Relaxed surfaces of Ru4TiSi3 (Im-3m)

Miller indices refer to the conventional cell with roughly a = 5.9 Å. A slab's termination, or an adsorbate's site, needn't be the most stable one. Unless it was free, the lattice is the bulk crystal's, which may come from another functional.

A (211) slab (16 Ru, 12 Si and 4 Ti atoms), relaxed in r2SCAN:
32
Lattice="5.0955 0 0 0 8.3209 0 0 0 24.3081" pbc="T T F"
Si 5.049 1.967 7.482
Ru 2.574 2.177 7.555
Ti 3.341 0.009 8.456
Ru 0.8 4.104 8.588
Si 3.404 4.198 8.621
Ru 0.816 0.043 8.719
Si 1.667 6.206 9.601
Ru 4.207 6.243 9.738
Si 1.67 2.091 9.776
Ru 4.197 2.056 9.844
Ti 5.081 4.18 10.926
Si 0 0.003 10.977
Ru 2.524 4.17 10.964
Ru 2.577 8.307 10.961
Ru 0.845 6.249 12.147
Si 3.406 6.243 12.094
Ru 0.854 2.088 12.161
Si 3.388 2.083 12.214
Ru 4.27 0.009 13.344
Ru 4.217 4.147 13.347
Si 1.698 4.163 13.331
Ti 1.713 0.02 13.383
Ru 2.597 6.217 14.464
Si 0.028 6.251 14.532
Ru 2.587 2.082 14.57
Si 0.032 2.045 14.707
Ru 0.882 4.204 15.589
Si 3.39 0.037 15.687
Ru 0.898 8.264 15.721
Ti 3.453 4.17 15.853
Si 1.745 6.128 16.826
Ru 4.22 6.338 16.753

A (211) slab with C added as an adsorbate (1 C, 32 Ru, 24 Si and 8 Ti atoms), relaxed in r2SCAN with the first 36 atoms held:
65
Lattice="5.0955 8.3209 0 -5.0955 8.3209 0 0 0 24.3081" pbc="T T F"
Si -0.047 1.967 6.232
Si -0.047 10.288 6.232
Ru -2.522 10.498 6.305
Ru 2.574 10.498 6.305
Ti -1.754 8.33 7.206
Ti 3.341 8.33 7.206
Ru 0.8 4.104 7.338
Ru 0.8 12.425 7.338
Si -1.691 4.198 7.371
Si -1.691 12.519 7.371
Ru -4.279 8.364 7.469
Ru 0.816 8.364 7.469
Si -3.429 6.206 8.351
Si 1.667 6.206 8.351
Ru -0.889 6.243 8.488
Si -3.425 10.412 8.526
Si 1.67 10.412 8.526
Ru -0.889 14.563 8.488
Ru -0.898 2.056 8.594
Ru -0.898 10.377 8.594
Si 0 0.003 9.727
Ti -0.015 4.18 9.676
Ru 2.524 4.17 9.714
Ru -2.519 8.307 9.711
Si 0 8.323 9.727
Ru 2.577 8.307 9.711
Ti -0.015 12.501 9.676
Ru 2.524 12.491 9.714
Si -1.69 6.243 10.844
Si 3.406 6.243 10.844
Ru 0.854 2.088 10.911
Ru 0.845 6.249 10.897
Ru 0.854 10.409 10.911
Ru 0.845 14.569 10.897
Si -1.707 10.404 10.964
Si 3.388 10.404 10.964
Ru -0.858 4.161 12.113
Si 1.679 4.186 12.101
Ti -3.402 8.336 12.132
Ru -0.83 8.338 12.085
Ru 4.268 8.31 12.093
Ru -0.879 12.475 12.093
Si 1.718 12.491 12.064
Ti 1.73 8.304 12.157
Ru -2.504 6.227 13.194
Ru 2.596 6.196 13.29
Si 0.015 6.292 13.336
Ru -2.539 10.435 13.285
Si 0.063 10.381 13.337
Ru 2.629 10.404 13.313
Si 0.05 14.565 13.271
Si 0.041 2.099 13.483
Ru 0.935 12.472 14.307
Ru 0.903 4.261 14.408
Si -1.688 8.473 14.4
Ru -4.186 8.293 14.47
Ru 0.87 8.355 14.472
Si 3.435 8.355 14.463
Ti -1.601 4.207 14.607
Ti -1.502 12.21 14.649
C 2.458 5.285 15.499
Ru -1.096 6.494 15.545
Ru -0.787 14.577 15.458
Si -3.474 6.08 15.592
Si 1.218 6.515 15.904

A (211) slab with C added as an adsorbate (1 C, 32 Ru, 24 Si and 8 Ti atoms), relaxed in r2SCAN with the first 36 atoms held:
65
Lattice="5.0955 8.3209 0 -5.0955 8.3209 0 0 0 24.3081" pbc="T T F"
Si -0.047 1.967 6.232
Si -0.047 10.288 6.232
Ru -2.522 10.498 6.305
Ru 2.574 10.498 6.305
Ti -1.754 8.33 7.206
Ti 3.341 8.33 7.206
Ru 0.8 4.104 7.338
Ru 0.8 12.425 7.338
Si -1.691 4.198 7.371
Si -1.691 12.519 7.371
Ru -4.279 8.364 7.469
Ru 0.816 8.364 7.469
Si -3.429 6.206 8.351
Si 1.667 6.206 8.351
Ru -0.889 6.243 8.488
Si -3.425 10.412 8.526
Si 1.67 10.412 8.526
Ru -0.889 14.563 8.488
Ru -0.898 2.056 8.594
Ru -0.898 10.377 8.594
Si 0 0.003 9.727
Ti -0.015 4.18 9.676
Ru 2.524 4.17 9.714
Ru -2.519 8.307 9.711
Si 0 8.323 9.727
Ru 2.577 8.307 9.711
Ti -0.015 12.501 9.676
Ru 2.524 12.491 9.714
Si -1.69 6.243 10.844
Si 3.406 6.243 10.844
Ru 0.854 2.088 10.911
Ru 0.845 6.249 10.897
Ru 0.854 10.409 10.911
Ru 0.845 14.569 10.897
Si -1.707 10.404 10.964
Si 3.388 10.404 10.964
Ru -0.856 4.167 12.129
Si 1.72 4.169 12.095
Ti -3.367 8.339 12.137
Ru -0.824 8.325 12.088
Ti 1.707 8.327 12.136
Ru 4.271 8.313 12.114
Ru -0.873 12.461 12.111
Si 1.69 12.483 12.087
Ru -2.513 6.232 13.233
Ru 2.579 6.192 13.242
Si 0.019 14.54 13.246
Si -0.154 2.072 13.266
Si 0.038 6.272 13.274
Ru -2.415 10.373 13.344
Ru 2.552 10.418 13.305
Si 0.036 10.384 13.494
Ru 0.915 4.047 14.413
Ru 0.894 12.553 14.365
Si -1.619 8.288 14.459
Ru 0.932 8.285 14.472
Si 3.426 8.439 14.491
Ru -4.162 8.529 14.525
Ti -1.685 4.156 14.652
Ti -1.61 12.504 14.66
C 1.105 2.152 14.819
Ru -0.79 14.716 15.45
Ru -0.798 6.279 15.488
Si 1.763 6.107 15.573
Si -3.326 6.214 15.578

A (211) slab (32 Ru, 24 Si and 8 Ti atoms), relaxed in r2SCAN with the first 36 atoms held:
64
Lattice="5.0955 8.3209 0 -5.0955 8.3209 0 0 0 24.3081" pbc="T T F"
Si -0.047 1.967 6.232
Si -0.047 10.288 6.232
Ru -2.522 10.498 6.305
Ru 2.574 10.498 6.305
Ti -1.754 8.33 7.206
Ti 3.341 8.33 7.206
Ru 0.8 4.104 7.338
Ru 0.8 12.425 7.338
Si -1.691 4.198 7.371
Si -1.691 12.519 7.371
Ru -4.279 8.364 7.469
Ru 0.816 8.364 7.469
Si -3.429 6.206 8.351
Si 1.667 6.206 8.351
Ru -0.889 6.243 8.488
Si -3.425 10.412 8.526
Si 1.67 10.412 8.526
Ru -0.889 14.563 8.488
Ru -0.898 2.056 8.594
Ru -0.898 10.377 8.594
Si 0 0.003 9.727
Ti -0.015 4.18 9.676
Ru 2.524 4.17 9.714
Ru -2.519 8.307 9.711
Si 0 8.323 9.727
Ru 2.577 8.307 9.711
Ti -0.015 12.501 9.676
Ru 2.524 12.491 9.714
Si -1.69 6.243 10.844
Si 3.406 6.243 10.844
Ru 0.854 2.088 10.911
Ru 0.845 6.249 10.897
Ru 0.854 10.409 10.911
Ru 0.845 14.569 10.897
Si -1.707 10.404 10.964
Si 3.388 10.404 10.964
Ru -0.878 4.146 12.098
Si 1.699 4.163 12.081
Ti -3.383 8.34 12.134
Ru -0.826 8.332 12.093
Ti 1.713 8.34 12.134
Ru 4.271 8.331 12.094
Ru -0.879 12.466 12.098
Si 1.699 12.483 12.082
Ru -2.497 6.216 13.213
Ru 2.599 6.217 13.213
Si 0.029 6.253 13.281
Ru -2.512 10.403 13.321
Ru 2.586 10.403 13.321
Si 0.029 14.573 13.281
Si 0.029 2.046 13.462
Si 0.03 10.368 13.458
Ru 0.881 4.205 14.339
Ru 0.881 12.524 14.34
Si -1.7 8.359 14.436
Si 3.397 8.361 14.438
Ru -4.194 8.265 14.473
Ru 0.902 8.27 14.471
Ti -1.643 4.169 14.605
Ti -1.644 12.49 14.605
Ru -0.876 6.338 15.504
Ru -0.878 14.658 15.504
Si -3.353 6.128 15.572
Si 1.742 6.131 15.573

A (211) slab with O added as an adsorbate (1 O, 32 Ru, 24 Si and 8 Ti atoms), relaxed in r2SCAN with the first 36 atoms held:
65
Lattice="5.0955 8.3209 0 -5.0955 8.3209 0 0 0 24.3081" pbc="T T F"
Si -0.047 1.967 6.232
Si -0.047 10.288 6.232
Ru -2.522 10.498 6.305
Ru 2.574 10.498 6.305
Ti -1.754 8.33 7.206
Ti 3.341 8.33 7.206
Ru 0.8 4.104 7.338
Ru 0.8 12.425 7.338
Si -1.691 4.198 7.371
Si -1.691 12.519 7.371
Ru -4.279 8.364 7.469
Ru 0.816 8.364 7.469
Si -3.429 6.206 8.351
Si 1.667 6.206 8.351
Ru -0.889 6.243 8.488
Si -3.425 10.412 8.526
Si 1.67 10.412 8.526
Ru -0.889 14.563 8.488
Ru -0.898 2.056 8.594
Ru -0.898 10.377 8.594
Si 0 0.003 9.727
Ti -0.015 4.18 9.676
Ru 2.524 4.17 9.714
Ru -2.519 8.307 9.711
Si 0 8.323 9.727
Ru 2.577 8.307 9.711
Ti -0.015 12.501 9.676
Ru 2.524 12.491 9.714
Si -1.69 6.243 10.844
Si 3.406 6.243 10.844
Ru 0.854 2.088 10.911
Ru 0.845 6.249 10.897
Ru 0.854 10.409 10.911
Ru 0.845 14.569 10.897
Si -1.707 10.404 10.964
Si 3.388 10.404 10.964
Ru -0.883 4.143 12.101
Si 1.693 4.152 12.098
Ti -3.388 8.335 12.128
Ru -0.835 8.329 12.083
Ti 1.708 8.335 12.136
Ru 4.264 8.336 12.09
Ru -0.875 12.466 12.118
Si 1.69 12.46 12.128
Ru -2.502 6.21 13.207
Ru 2.603 6.217 13.215
Si 0.022 6.254 13.248
Si 0.02 14.591 13.241
Ru -2.507 10.391 13.312
Ru 2.611 10.394 13.338
Si 0.044 2.076 13.423
Si 0.075 10.42 13.395
Ru 0.842 4.23 14.353
Ru 0.863 8.296 14.449
Si -1.736 8.362 14.443
Ru 0.887 12.652 14.448
Ru -4.236 8.277 14.461
Si 3.337 8.32 14.485
Ti -1.707 4.166 14.611
Ti -1.729 12.413 14.681
Si 1.764 6.203 15.543
Ru -0.804 6.36 15.484
Ru -0.762 14.633 15.48
Si -3.2 6.3 15.592
O -0.569 12.58 16.05

A (211) slab with O added as an adsorbate (1 O, 32 Ru, 24 Si and 8 Ti atoms), relaxed in r2SCAN with the first 36 atoms held:
65
Lattice="5.0955 8.3209 0 -5.0955 8.3209 0 0 0 24.3081" pbc="T T F"
Si -0.047 1.967 6.232
Si -0.047 10.288 6.232
Ru -2.522 10.498 6.305
Ru 2.574 10.498 6.305
Ti -1.754 8.33 7.206
Ti 3.341 8.33 7.206
Ru 0.8 4.104 7.338
Ru 0.8 12.425 7.338
Si -1.691 4.198 7.371
Si -1.691 12.519 7.371
Ru -4.279 8.364 7.469
Ru 0.816 8.364 7.469
Si -3.429 6.206 8.351
Si 1.667 6.206 8.351
Ru -0.889 6.243 8.488
Si -3.425 10.412 8.526
Si 1.67 10.412 8.526
Ru -0.889 14.563 8.488
Ru -0.898 2.056 8.594
Ru -0.898 10.377 8.594
Si 0 0.003 9.727
Ti -0.015 4.18 9.676
Ru 2.524 4.17 9.714
Ru -2.519 8.307 9.711
Si 0 8.323 9.727
Ru 2.577 8.307 9.711
Ti -0.015 12.501 9.676
Ru 2.524 12.491 9.714
Si -1.69 6.243 10.844
Si 3.406 6.243 10.844
Ru 0.854 2.088 10.911
Ru 0.845 6.249 10.897
Ru 0.854 10.409 10.911
Ru 0.845 14.569 10.897
Si -1.707 10.404 10.964
Si 3.388 10.404 10.964
Ru -0.904 4.146 12.072
Si 1.729 4.181 12.053
Ti -3.374 8.349 12.138
Ru -0.822 8.337 12.097
Ru 4.271 8.323 12.092
Ru -0.881 12.481 12.1
Si 1.692 12.483 12.076
Ti 1.719 8.326 12.151
Ru -2.502 6.217 13.201
Ru 2.625 6.212 13.268
Si 0.016 6.256 13.266
Ru -2.517 10.448 13.325
Ru 2.58 10.384 13.334
Si 0.049 14.562 13.251
Si 0.016 2.006 13.434
Si 0.003 10.369 13.461
Ru 0.831 4.159 14.249
Ru 0.866 12.504 14.32
Si -1.674 8.409 14.439
Ru 0.903 8.246 14.497
Ru -4.145 8.292 14.46
Si 3.405 8.349 14.467
Ti -1.644 4.153 14.582
Ti -1.642 12.49 14.817
Si 1.543 6.067 15.548
Ru -0.932 6.335 15.5
Ru -0.679 14.712 15.482
Si -3.357 6.108 15.559
O 2.811 5.257 16.358
